Relaxed structures from a DFT study of an adatom of K on free-standing monolayer 2H-WSe2

They can include metastable forms and reference structures, such as a clean host or a free molecule. Learned potentials proposed many of the starting structures, and made any amorphous part.

A slab (KSe72W36, net moment 1 μB), relaxed in HSE06:
109
Lattice="19.7233 0 0 -9.8616 17.0809 0 0 0 19" pbc="T T F"
Se 3.294 1.902 6.547
Se 9.862 1.899 6.545
Se 16.43 1.902 6.547
Se 8.219 4.745 6.546
Se 11.505 4.745 6.546
Se -3.288 7.593 6.546
Se 0 7.592 6.546
Se 3.288 7.593 6.547
Se 6.576 7.591 6.545
Se 9.862 7.591 6.546
Se 13.148 7.591 6.545
Se -4.93 10.437 6.546
Se -1.644 10.438 6.545
Se 1.644 10.438 6.545
Se 4.93 10.437 6.546
Se -3.286 13.284 6.546
Se 0 13.285 6.545
Se 3.286 13.284 6.546
Se 9.862 13.277 6.547
Se -1.642 16.132 6.546
Se 1.642 16.131 6.546
Se 0 1.902 6.567
Se 6.577 1.899 6.551
Se 13.146 1.899 6.551
Se -1.646 4.746 6.551
Se 1.647 4.746 6.551
Se 4.934 4.746 6.551
Se 14.79 4.746 6.551
Se 8.218 10.435 6.551
Se 11.505 10.435 6.551
Se -6.574 13.282 6.551
Se 6.574 13.282 6.551
Se -8.214 16.13 6.567
Se -4.928 16.133 6.551
Se 4.928 16.133 6.551
Se 8.214 16.13 6.567
W 0 0 8.219
W 3.303 0.015 8.213
W 6.58 -0.001 8.208
W 9.862 0.002 8.206
W 13.143 -0.001 8.208
W 16.42 0.015 8.213
W 4.932 2.847 8.212
W 8.223 2.849 8.208
W 11.5 2.849 8.207
W 14.792 2.847 8.212
W 1.665 2.853 8.213
W 18.059 2.853 8.213
W -3.289 5.698 8.208
W 0 5.698 8.209
W 3.289 5.698 8.209
W 6.579 5.697 8.208
W 9.862 5.693 8.207
W 13.145 5.697 8.208
W -1.643 8.541 8.206
W 1.643 8.542 8.206
W 4.933 8.539 8.206
W 8.217 8.535 8.208
W 11.506 8.535 8.208
W 14.79 8.539 8.206
W -6.571 11.383 8.208
W -3.286 11.387 8.206
W 0 11.387 8.205
W 3.286 11.387 8.206
W 6.571 11.383 8.208
W 9.862 11.386 8.212
W -4.927 14.232 8.209
W -1.643 14.233 8.206
W 1.643 14.233 8.206
W 4.927 14.232 8.209
W 8.224 14.213 8.213
W 11.5 14.213 8.213
Se 0 1.922 9.857
Se 3.299 1.905 9.878
Se 6.582 1.898 9.867
Se 9.862 1.898 9.868
Se 13.141 1.899 9.867
Se 16.424 1.905 9.878
Se 8.22 4.745 9.868
Se 11.504 4.745 9.868
Se -1.648 4.755 9.868
Se 1.648 4.755 9.868
Se 4.936 4.751 9.867
Se 14.788 4.751 9.867
Se -3.287 7.596 9.866
Se 0 7.597 9.866
Se 3.288 7.596 9.866
Se 6.575 7.591 9.868
Se 9.862 7.59 9.868
Se 13.149 7.591 9.868
Se -4.927 10.436 9.866
Se -1.643 10.439 9.865
Se 1.643 10.439 9.865
Se 4.927 10.436 9.866
Se 8.215 10.431 9.867
Se 11.508 10.431 9.867
Se -6.568 13.276 9.868
Se -3.282 13.282 9.866
Se 0 13.284 9.865
Se 3.283 13.282 9.866
Se 6.568 13.276 9.868
Se 9.862 13.271 9.878
Se -8.197 16.119 9.857
Se -4.919 16.131 9.868
Se -1.64 16.13 9.866
Se 1.64 16.13 9.866
Se 4.92 16.131 9.868
Se 8.196 16.12 9.857
K 0.001 -0.001 12.455

A slab (KSe72W36, net moment 1 μB), relaxed in HSE06:
109
Lattice="19.7233 0 0 -9.8616 17.0809 0 0 0 19" pbc="T T F"
Se 0.006 1.901 6.548
Se 3.292 1.9 6.535
Se 6.576 1.897 6.533
Se 9.86 1.898 6.533
Se 13.143 1.9 6.537
Se 16.43 1.9 6.546
Se -1.644 4.75 6.539
Se 1.648 4.748 6.534
Se 4.933 4.746 6.534
Se 8.218 4.745 6.532
Se 11.503 4.745 6.533
Se 14.789 4.75 6.535
Se -3.288 7.592 6.536
Se 0.001 7.593 6.536
Se 3.288 7.593 6.534
Se 6.575 7.591 6.532
Se 9.861 7.591 6.532
Se 13.147 7.593 6.534
Se -4.93 10.439 6.533
Se -1.644 10.439 6.533
Se 1.644 10.438 6.533
Se 4.931 10.437 6.533
Se 8.218 10.436 6.533
Se 11.506 10.436 6.534
Se -6.574 13.284 6.535
Se -3.287 13.285 6.534
Se 0 13.285 6.533
Se 3.286 13.284 6.536
Se 6.573 13.279 6.538
Se 9.865 13.28 6.536
Se -8.214 16.129 6.539
Se -4.929 16.132 6.536
Se -1.644 16.132 6.533
Se 1.642 16.132 6.536
Se 4.928 16.13 6.537
Se 8.217 16.126 6.546
W 3.291 0.003 8.197
W 6.577 0 8.194
W 9.859 0.001 8.194
W 13.147 -0.001 8.197
W 4.935 2.848 8.194
W 8.218 2.848 8.193
W 11.499 2.849 8.195
W -1.646 2.857 8.197
W 1.662 2.858 8.197
W 14.778 2.858 8.197
W 0.005 5.695 8.197
W 3.29 5.696 8.194
W 6.577 5.694 8.192
W 9.86 5.694 8.192
W 13.145 5.696 8.195
W 16.432 5.696 8.197
W -4.932 8.543 8.193
W -1.644 8.542 8.194
W 1.645 8.543 8.193
W 4.933 8.54 8.193
W 8.218 8.539 8.192
W 11.504 8.54 8.193
W -6.573 11.385 8.194
W -3.287 11.387 8.193
W 0 11.387 8.193
W 3.287 11.385 8.193
W 6.574 11.38 8.195
W 9.861 11.381 8.195
W -8.216 14.23 8.197
W -4.93 14.233 8.194
W -1.643 14.235 8.193
W 1.642 14.234 8.194
W 4.928 14.233 8.197
W 8.22 14.217 8.197
W -9.854 17.073 8.197
W 6.566 17.075 8.198
Se 0.016 1.907 9.839
Se 16.421 1.905 9.842
Se 8.217 16.115 9.843
Se 3.299 1.9 9.856
Se 6.578 1.897 9.853
Se 9.858 1.898 9.853
Se 13.137 1.9 9.854
Se 4.936 4.747 9.852
Se 8.218 4.746 9.852
Se 11.5 4.747 9.853
Se -1.644 4.756 9.855
Se 1.652 4.754 9.857
Se 14.785 4.755 9.856
Se -3.289 7.596 9.853
Se 0.002 7.597 9.852
Se 3.289 7.595 9.852
Se 6.575 7.59 9.852
Se 9.861 7.591 9.852
Se 13.146 7.595 9.852
Se -4.929 10.439 9.853
Se -1.644 10.44 9.852
Se 1.643 10.439 9.853
Se 4.93 10.435 9.853
Se 8.218 10.433 9.854
Se 11.507 10.434 9.853
Se -6.571 13.281 9.854
Se -3.286 13.284 9.852
Se -0.001 13.285 9.852
Se 3.283 13.281 9.853
Se 6.57 13.273 9.854
Se 9.868 13.273 9.855
Se -8.208 16.126 9.856
Se -4.925 16.131 9.853
Se -1.644 16.131 9.853
Se 1.638 16.13 9.853
Se 4.922 16.127 9.857
K 18.089 0.963 12.468

A slab (KSe72W36, charge -1), relaxed in r2SCAN+rVV10:
109
Lattice="19.7951 0 0 -9.8975 17.143 0 0 0 19" pbc="T T F"
Se 8.207 16.158 6.483
Se 1.653 4.766 6.649
Se 0.027 1.848 6.722
Se 3.335 1.92 6.656
Se 6.614 1.905 6.67
Se 9.904 1.901 6.669
Se 13.195 1.902 6.662
Se 16.501 1.873 6.675
Se -1.644 4.738 6.663
Se 14.855 4.746 6.672
Se 4.96 4.769 6.67
Se 8.256 4.763 6.668
Se 11.553 4.76 6.669
Se -3.297 7.613 6.668
Se 0 7.611 6.671
Se 3.302 7.618 6.667
Se 6.603 7.623 6.669
Se 9.902 7.621 6.67
Se 13.199 7.618 6.668
Se -4.951 10.477 6.67
Se -1.65 10.473 6.666
Se 1.651 10.474 6.669
Se 4.948 10.477 6.666
Se 8.249 10.473 6.664
Se 11.541 10.487 6.675
Se -6.613 13.344 6.665
Se -3.303 13.333 6.673
Se 0.002 13.33 6.671
Se 3.306 13.334 6.664
Se 6.62 13.344 6.696
Se 9.879 13.349 6.676
Se -8.28 16.236 6.724
Se -4.94 16.185 6.652
Se -1.647 16.188 6.669
Se 1.651 16.183 6.664
Se 4.972 16.2 6.698
W 3.376 0.047 8.331
W 13.174 0.012 8.334
W 14.832 2.838 8.335
W 18.138 2.849 8.331
W 1.733 2.893 8.33
W 4.967 2.863 8.334
W 8.261 2.859 8.334
W 11.552 2.854 8.333
W -3.289 5.704 8.332
W 0.003 5.699 8.331
W 3.293 5.714 8.332
W 6.61 5.72 8.333
W 9.902 5.714 8.334
W 13.203 5.713 8.333
W -1.65 8.57 8.332
W 1.653 8.568 8.332
W 4.95 8.573 8.333
W 8.251 8.574 8.334
W 11.552 8.573 8.334
W 14.846 8.568 8.333
W -6.598 11.438 8.335
W -3.298 11.424 8.333
W -0.002 11.423 8.333
W 3.3 11.433 8.334
W 6.603 11.402 8.335
W 9.877 11.422 8.338
W -4.958 14.29 8.334
W -1.648 14.284 8.334
W 1.657 14.279 8.334
W 4.942 14.277 8.337
W 11.541 14.278 8.334
W 8.258 14.422 8.34
W 9.659 17.003 8.344
W -3.299 17.132 8.334
W 0.005 17.136 8.333
W 6.732 17.075 8.338
Se 0.028 1.878 9.942
Se -8.255 16.224 9.942
Se 3.336 1.923 10.009
Se 6.616 1.905 9.997
Se 9.904 1.901 9.998
Se 13.192 1.902 10.006
Se 16.5 1.883 10.001
Se -1.645 4.744 9.998
Se 14.855 4.75 9.994
Se 1.653 4.77 10.011
Se 4.96 4.772 9.996
Se 8.256 4.763 9.999
Se 11.553 4.76 9.997
Se -3.296 7.613 9.995
Se 0 7.611 9.991
Se 3.302 7.618 9.996
Se 6.602 7.622 9.998
Se 9.902 7.62 9.998
Se 13.201 7.617 9.998
Se -4.949 10.475 9.997
Se -1.65 10.472 9.998
Se 1.65 10.473 9.996
Se 4.946 10.475 10.001
Se 8.246 10.47 10.007
Se 11.544 10.484 9.995
Se -6.608 13.34 10.002
Se -3.302 13.332 9.993
Se 0.001 13.329 9.996
Se 3.302 13.332 10.005
Se 6.613 13.336 9.98
Se 9.886 13.343 10.004
Se -4.936 16.184 10.013
Se -1.646 16.188 9.997
Se 1.65 16.183 10.003
Se 4.962 16.199 9.975
Se 8.181 16.145 10.208
K 0.146 0.081 12.517

A slab (KSe72W36, charge -1), relaxed in r2SCAN+rVV10:
109
Lattice="19.7951 0 0 -9.8975 17.143 0 0 0 19" pbc="T T F"
Se 0.006 1.908 6.599
Se 3.304 1.908 6.613
Se 6.597 1.903 6.598
Se 9.891 1.906 6.61
Se 13.183 1.904 6.59
Se 16.489 1.911 6.619
Se -1.653 4.766 6.611
Se 1.654 4.767 6.612
Se 4.947 4.762 6.608
Se 8.245 4.761 6.608
Se 11.539 4.762 6.606
Se 14.841 4.768 6.608
Se -3.303 7.622 6.6
Se -0.002 7.622 6.615
Se 3.297 7.62 6.599
Se 6.596 7.619 6.61
Se 9.893 7.617 6.596
Se 13.193 7.623 6.61
Se -4.951 10.476 6.609
Se -1.651 10.476 6.614
Se 1.644 10.476 6.611
Se 4.945 10.472 6.612
Se 8.243 10.471 6.608
Se 11.548 10.473 6.61
Se -6.598 13.33 6.6
Se -3.301 13.335 6.614
Se -0.005 13.332 6.6
Se 3.296 13.335 6.616
Se 6.59 13.324 6.593
Se 9.899 13.328 6.611
Se -8.248 16.187 6.611
Se -4.949 16.189 6.614
Se -1.654 16.188 6.61
Se 1.648 16.189 6.615
Se 4.941 16.188 6.607
Se 8.249 16.184 6.619
W 0.012 0.017 8.267
W 6.599 0.013 8.271
W 9.889 -0.001 8.27
W 13.197 0.018 8.27
W -1.629 2.861 8.267
W 1.646 2.857 8.268
W 4.966 2.856 8.27
W 8.231 2.853 8.269
W 11.553 2.853 8.267
W 14.804 2.858 8.263
W -3.303 5.731 8.27
W -0.003 5.715 8.272
W 3.305 5.73 8.271
W 6.595 5.712 8.269
W 9.893 5.726 8.267
W 13.187 5.715 8.267
W -4.94 8.569 8.27
W -1.666 8.566 8.272
W 1.661 8.568 8.272
W 4.935 8.561 8.27
W 8.257 8.563 8.268
W 11.529 8.563 8.268
W -6.597 11.438 8.27
W -3.305 11.427 8.272
W -0.002 11.441 8.272
W 3.293 11.424 8.271
W 6.596 11.436 8.269
W 9.893 11.42 8.269
W -8.234 14.277 8.271
W -4.963 14.277 8.272
W -1.641 14.281 8.272
W 1.63 14.277 8.272
W 4.964 14.281 8.271
W 8.227 14.253 8.265
W -6.601 17.141 8.272
W 6.581 17.134 8.266
Se 0.018 1.916 9.93
Se 3.308 1.909 9.927
Se 6.6 1.905 9.942
Se 9.892 1.908 9.926
Se 13.18 1.908 9.942
Se 16.472 1.922 9.901
Se -1.655 4.768 9.93
Se 1.656 4.769 9.928
Se 4.949 4.763 9.931
Se 8.247 4.762 9.928
Se 11.538 4.763 9.927
Se 14.837 4.768 9.924
Se -3.305 7.622 9.941
Se -0.002 7.623 9.928
Se 3.298 7.621 9.942
Se 6.597 7.619 9.927
Se 9.894 7.617 9.94
Se 13.191 7.621 9.925
Se -4.953 10.474 9.932
Se -1.651 10.476 9.93
Se 1.645 10.476 9.932
Se 4.946 10.471 9.928
Se 8.243 10.469 9.928
Se 11.547 10.471 9.927
Se -6.598 13.328 9.942
Se -3.301 13.334 9.93
Se -0.005 13.332 9.944
Se 3.296 13.334 9.926
Se 6.591 13.32 9.943
Se 9.898 13.324 9.925
Se -8.247 16.185 9.93
Se -4.947 16.19 9.93
Se -1.653 16.19 9.932
Se 1.647 16.191 9.926
Se 4.938 16.188 9.933
Se 8.249 16.166 9.903
K 18.082 0.928 12.41

A slab (KSe72W36, charge -1, net moment 2 μB), relaxed in r2SCAN+rVV10:
109
Lattice="19.7951 0 0 -9.8975 17.143 0 0 0 19" pbc="T T F"
Se 0.002 1.91 6.633
Se 3.311 1.91 6.599
Se 6.603 1.909 6.619
Se 9.9 1.905 6.605
Se 13.197 1.909 6.619
Se 16.489 1.91 6.599
Se -1.648 4.765 6.619
Se 1.653 4.764 6.619
Se 4.956 4.762 6.62
Se 8.25 4.761 6.617
Se 11.549 4.761 6.617
Se 14.844 4.762 6.619
Se -3.298 7.622 6.615
Se 0.002 7.622 6.603
Se 3.303 7.622 6.616
Se 6.601 7.619 6.605
Se 9.899 7.619 6.617
Se 13.198 7.618 6.604
Se -4.945 10.473 6.616
Se -1.649 10.475 6.615
Se 1.653 10.475 6.616
Se 4.949 10.473 6.617
Se 8.252 10.471 6.62
Se 11.547 10.471 6.619
Se -6.594 13.331 6.618
Se -3.295 13.332 6.603
Se 0.002 13.335 6.615
Se 3.299 13.332 6.604
Se 6.598 13.331 6.619
Se 9.899 13.322 6.6
Se -8.242 16.188 6.635
Se -4.944 16.189 6.618
Se -1.644 16.19 6.616
Se 1.649 16.19 6.616
Se 4.948 16.189 6.62
Se 8.245 16.187 6.634
W 0 0.002 8.286
W 3.32 0.031 8.276
W 6.605 0.001 8.276
W 9.9 0.013 8.275
W 13.194 0.001 8.277
W 16.481 0.032 8.277
W 1.687 2.855 8.277
W 4.942 2.851 8.28
W 8.264 2.852 8.277
W 11.536 2.852 8.277
W 14.858 2.851 8.28
W 18.113 2.857 8.277
W -3.301 5.719 8.276
W 0.002 5.734 8.276
W 3.305 5.719 8.277
W 6.604 5.729 8.277
W 9.9 5.714 8.277
W 13.196 5.728 8.276
W -1.637 8.566 8.275
W 1.641 8.566 8.275
W 4.962 8.564 8.276
W 8.239 8.561 8.277
W 11.56 8.561 8.277
W 14.837 8.564 8.275
W -6.594 11.424 8.276
W -3.296 11.44 8.274
W 0.002 11.429 8.274
W 3.301 11.441 8.275
W 6.598 11.424 8.277
W 9.9 11.439 8.28
W -4.931 14.275 8.276
W -1.657 14.279 8.275
W 1.661 14.279 8.275
W 4.935 14.275 8.277
W 8.267 14.253 8.277
W 11.532 14.254 8.277
Se 0.002 1.939 9.918
Se 6.607 1.908 9.936
Se 9.9 1.904 9.948
Se 13.193 1.908 9.936
Se -1.65 4.771 9.933
Se 1.654 4.77 9.933
Se 4.957 4.765 9.935
Se 8.25 4.761 9.936
Se 11.549 4.762 9.936
Se 14.843 4.766 9.935
Se -3.298 7.624 9.934
Se 0.002 7.625 9.947
Se 3.302 7.624 9.935
Se 6.6 7.619 9.948
Se 9.9 7.619 9.936
Se 13.199 7.619 9.947
Se -4.943 10.473 9.934
Se -1.648 10.476 9.933
Se 1.652 10.476 9.933
Se 4.947 10.473 9.935
Se 8.25 10.469 9.935
Se 11.55 10.469 9.935
Se -6.589 13.327 9.934
Se -3.293 13.33 9.946
Se 0.002 13.334 9.933
Se 3.296 13.331 9.947
Se 6.593 13.326 9.935
Se -8.217 16.174 9.916
Se -4.938 16.187 9.933
Se -1.643 16.189 9.934
Se 1.647 16.189 9.935
Se 4.942 16.188 9.933
Se 8.221 16.173 9.918
Se 3.313 1.911 9.958
Se 16.487 1.912 9.958
Se 9.9 13.32 9.958
K 0.003 0.001 12.401

A slab (KSe72W36, charge -2, net moment 1 μB), relaxed in r2SCAN+rVV10:
109
Lattice="19.7951 0 0 -9.8975 17.143 0 0 0 19" pbc="T T F"
Se 0.004 1.899 6.508
Se 3.301 1.903 6.494
Se 6.602 1.904 6.492
Se 9.898 1.902 6.485
Se 13.201 1.904 6.491
Se 16.494 1.902 6.493
Se -1.648 4.759 6.495
Se 1.653 4.759 6.481
Se 4.953 4.761 6.492
Se 8.251 4.76 6.475
Se 11.549 4.762 6.487
Se 14.847 4.759 6.478
Se -3.296 7.616 6.489
Se 0.001 7.614 6.488
Se 3.304 7.616 6.489
Se 6.6 7.616 6.485
Se 9.901 7.616 6.487
Se 13.197 7.616 6.486
Se -4.947 10.476 6.489
Se -1.648 10.474 6.474
Se 1.652 10.476 6.487
Se 4.952 10.474 6.476
Se 8.252 10.475 6.491
Se 11.548 10.473 6.478
Se -6.598 13.331 6.495
Se -3.301 13.332 6.488
Se 0.004 13.331 6.487
Se 3.302 13.332 6.488
Se 6.605 13.331 6.496
Se 9.897 13.329 6.494
Se -8.248 16.192 6.508
Se -4.947 16.19 6.481
Se -1.647 16.191 6.489
Se 1.652 16.189 6.476
Se 4.953 16.193 6.496
Se 8.252 16.189 6.489
W 8.254 2.869 8.146
W 11.545 2.855 8.146
W 3.292 5.707 8.149
W 6.615 5.709 8.146
W 9.888 5.706 8.145
W 13.209 5.708 8.146
W 16.482 5.707 8.148
W -1.646 8.583 8.145
W 1.65 8.569 8.145
W 4.954 8.582 8.145
W 8.248 8.566 8.146
W 11.551 8.579 8.146
W 14.846 8.568 8.145
W -3.284 11.421 8.145
W -0.009 11.42 8.144
W 3.313 11.421 8.145
W 6.588 11.416 8.148
W 13.186 11.416 8.149
W -1.649 14.282 8.145
W 1.653 14.296 8.145
W -3.306 17.135 8.149
W 0.014 17.137 8.145
W 3.286 17.136 8.148
W 3.323 -0.002 8.156
W 1.663 2.873 8.156
W 4.952 2.856 8.151
W 14.847 2.871 8.151
W 18.136 2.856 8.156
W 0.016 5.707 8.15
W 9.913 11.418 8.151
W -4.944 14.298 8.15
W 4.949 14.283 8.15
W 8.255 14.293 8.156
W 11.544 14.274 8.156
W 6.611 17.14 8.156
W 9.881 17.131 8.165
Se 0.004 1.919 9.809
Se 3.308 1.906 9.818
Se 6.608 1.904 9.806
Se 9.898 1.902 9.806
Se 13.195 1.904 9.806
Se 16.488 1.906 9.818
Se -1.651 4.769 9.808
Se 1.656 4.769 9.823
Se 4.956 4.765 9.806
Se 8.252 4.761 9.816
Se 11.548 4.762 9.803
Se 14.844 4.764 9.819
Se -3.296 7.619 9.803
Se 0.001 7.619 9.805
Se 3.304 7.62 9.804
Se 6.599 7.616 9.806
Se 9.901 7.615 9.804
Se 13.197 7.616 9.806
Se -4.944 10.474 9.803
Se -1.646 10.475 9.815
Se 1.651 10.476 9.802
Se 4.949 10.472 9.816
Se 8.25 10.47 9.806
Se 11.55 10.468 9.819
Se -6.59 13.324 9.809
Se -3.296 13.329 9.805
Se 0.004 13.33 9.802
Se 3.298 13.329 9.806
Se 6.597 13.324 9.808
Se 9.897 13.321 9.819
Se -8.232 16.183 9.809
Se -4.937 16.187 9.823
Se -1.644 16.189 9.803
Se 1.649 16.187 9.816
Se 4.943 16.19 9.808
Se 8.234 16.179 9.829
K 0.015 0.014 12.526

A slab (KSe72W36, charge +1), relaxed in HSE06:
109
Lattice="19.7233 0 0 -9.8616 17.0809 0 0 0 19" pbc="T T F"
Se 0.001 1.898 6.486
Se 3.29 1.899 6.475
Se 6.575 1.899 6.468
Se 9.862 1.899 6.464
Se 13.149 1.899 6.468
Se 16.434 1.899 6.475
Se -1.645 4.744 6.471
Se 1.646 4.744 6.471
Se 4.932 4.744 6.468
Se 8.219 4.745 6.463
Se 11.505 4.745 6.463
Se 14.791 4.744 6.468
Se -3.288 7.591 6.464
Se 0 7.589 6.465
Se 3.288 7.591 6.464
Se 6.575 7.591 6.464
Se 9.862 7.591 6.463
Se 13.148 7.591 6.464
Se -4.932 10.438 6.464
Se -1.644 10.438 6.463
Se 1.644 10.438 6.463
Se 4.932 10.438 6.465
Se 8.219 10.437 6.468
Se 11.504 10.437 6.468
Se -6.576 13.284 6.471
Se -3.289 13.286 6.466
Se 0 13.286 6.463
Se 3.289 13.286 6.466
Se 6.577 13.284 6.472
Se 9.862 13.282 6.475
Se -8.217 16.131 6.487
Se -4.931 16.134 6.472
Se -1.643 16.133 6.464
Se 1.644 16.133 6.465
Se 4.932 16.134 6.472
Se 8.218 16.131 6.487
W 0 0 8.145
W 3.296 0.005 8.139
W 6.578 0.001 8.13
W 9.862 0.001 8.126
W 13.146 0.001 8.13
W 16.428 0.005 8.14
W 4.936 2.849 8.134
W 8.22 2.848 8.127
W 11.504 2.848 8.127
W 14.789 2.849 8.134
W 1.653 2.852 8.139
W 18.072 2.852 8.139
W -3.29 5.696 8.13
W 0 5.694 8.132
W 3.29 5.696 8.13
W 6.577 5.694 8.127
W 9.862 5.693 8.126
W 13.147 5.694 8.127
W -4.932 8.54 8.126
W -1.644 8.541 8.126
W 1.644 8.541 8.126
W 4.932 8.54 8.126
W 8.219 8.538 8.127
W 11.505 8.538 8.127
W -6.574 11.383 8.13
W -3.287 11.387 8.126
W 0 11.387 8.124
W 3.287 11.386 8.126
W 6.574 11.383 8.13
W 9.862 11.382 8.134
W -4.93 14.234 8.132
W -1.643 14.234 8.126
W 1.644 14.234 8.126
W 4.931 14.233 8.132
W 8.218 14.224 8.14
W 11.505 14.224 8.14
Se 0.001 1.914 9.793
Se 3.298 1.904 9.8
Se 6.583 1.899 9.792
Se 9.862 1.898 9.789
Se 13.142 1.899 9.792
Se 16.426 1.904 9.8
Se 8.22 4.745 9.789
Se 11.504 4.746 9.789
Se -1.648 4.756 9.795
Se 1.648 4.756 9.795
Se 4.936 4.75 9.792
Se 14.788 4.75 9.792
Se -3.288 7.596 9.789
Se 0 7.596 9.789
Se 3.288 7.595 9.789
Se 6.575 7.591 9.789
Se 9.862 7.589 9.789
Se 13.149 7.591 9.789
Se -4.928 10.435 9.789
Se -1.642 10.439 9.787
Se 1.643 10.439 9.787
Se 4.928 10.435 9.789
Se 8.216 10.43 9.792
Se 11.508 10.431 9.792
Se -6.567 13.275 9.795
Se -3.283 13.283 9.789
Se 0 13.284 9.787
Se 3.284 13.283 9.789
Se 6.567 13.275 9.795
Se 9.862 13.272 9.8
Se -8.203 16.123 9.793
Se -4.918 16.13 9.795
Se -1.639 16.13 9.789
Se 1.64 16.13 9.789
Se 4.919 16.13 9.795
Se 8.204 16.124 9.794
K 0.001 -0.002 12.537

A slab (KSe72W36, net moment 1 μB), relaxed in HSE06:
109
Lattice="19.7233 0 0 -9.8616 17.0809 0 0 0 19" pbc="T T F"
Se 8.164 16.101 6.529
Se 0.027 1.876 6.617
Se 3.319 1.916 6.565
Se 6.59 1.902 6.571
Se 9.869 1.899 6.567
Se 13.152 1.896 6.569
Se 16.439 1.89 6.575
Se -1.639 4.734 6.57
Se 8.225 4.749 6.566
Se 11.51 4.746 6.568
Se 14.797 4.739 6.573
Se 1.65 4.756 6.557
Se 4.942 4.756 6.571
Se -3.286 7.589 6.568
Se 0 7.588 6.571
Se 3.29 7.593 6.567
Se 6.579 7.597 6.567
Se 9.866 7.595 6.568
Se 13.151 7.593 6.567
Se -4.933 10.44 6.568
Se -1.646 10.437 6.564
Se 1.641 10.436 6.566
Se 4.926 10.436 6.565
Se 8.218 10.441 6.569
Se 11.503 10.445 6.573
Se -6.581 13.294 6.57
Se -3.29 13.287 6.571
Se -0.003 13.283 6.566
Se 3.281 13.281 6.566
Se 6.566 13.276 6.576
Se 9.856 13.292 6.575
Se -4.918 16.132 6.557
Se -1.641 16.133 6.567
Se 1.639 16.129 6.565
Se 4.919 16.129 6.576
Se -8.223 16.166 6.617
W 3.362 0.043 8.235
W 9.864 0 8.228
W 11.51 2.848 8.23
W 14.793 2.839 8.235
W 18.07 2.849 8.236
W 1.718 2.889 8.235
W 4.951 2.858 8.233
W 8.231 2.853 8.229
W -3.282 5.692 8.231
W 0.005 5.688 8.232
W 3.284 5.7 8.231
W 6.586 5.702 8.229
W 9.866 5.696 8.229
W 13.152 5.696 8.23
W -4.931 8.54 8.228
W -1.645 8.542 8.228
W 1.645 8.541 8.228
W 4.932 8.543 8.229
W 8.222 8.544 8.23
W 11.509 8.541 8.23
W -6.573 11.392 8.231
W -3.286 11.385 8.228
W -0.004 11.385 8.227
W 3.283 11.385 8.228
W 6.566 11.376 8.231
W 9.855 11.391 8.235
W -4.933 14.242 8.232
W -1.642 14.235 8.228
W 1.64 14.231 8.228
W 4.917 14.226 8.233
W 8.202 14.237 8.238
W 11.503 14.224 8.236
W 9.732 17.007 8.243
W -3.283 17.075 8.231
W 3.274 17.079 8.231
W 6.569 17.065 8.238
Se 0.027 1.898 9.857
Se 3.326 1.92 9.905
Se 6.595 1.901 9.891
Se 9.868 1.899 9.89
Se 13.146 1.896 9.894
Se 16.434 1.895 9.898
Se -1.641 4.744 9.895
Se 8.226 4.749 9.891
Se 11.509 4.747 9.89
Se 14.794 4.744 9.89
Se 1.652 4.765 9.908
Se 4.944 4.76 9.891
Se -3.286 7.592 9.89
Se 0 7.592 9.887
Se 3.289 7.596 9.89
Se 6.579 7.597 9.89
Se 9.866 7.594 9.89
Se 13.152 7.593 9.891
Se -4.93 10.439 9.89
Se -1.645 10.438 9.89
Se 1.639 10.437 9.889
Se 4.923 10.434 9.892
Se 8.215 10.436 9.894
Se 11.506 10.44 9.89
Se -6.574 13.287 9.894
Se -3.286 13.284 9.887
Se -0.003 13.282 9.889
Se 3.276 13.279 9.893
Se 6.558 13.269 9.891
Se 9.858 13.284 9.898
Se -4.909 16.129 9.908
Se -1.639 16.131 9.89
Se 1.636 16.127 9.892
Se 4.909 16.126 9.891
Se 8.145 16.089 9.948
Se -8.204 16.155 9.856
K 0.04 0.022 12.471
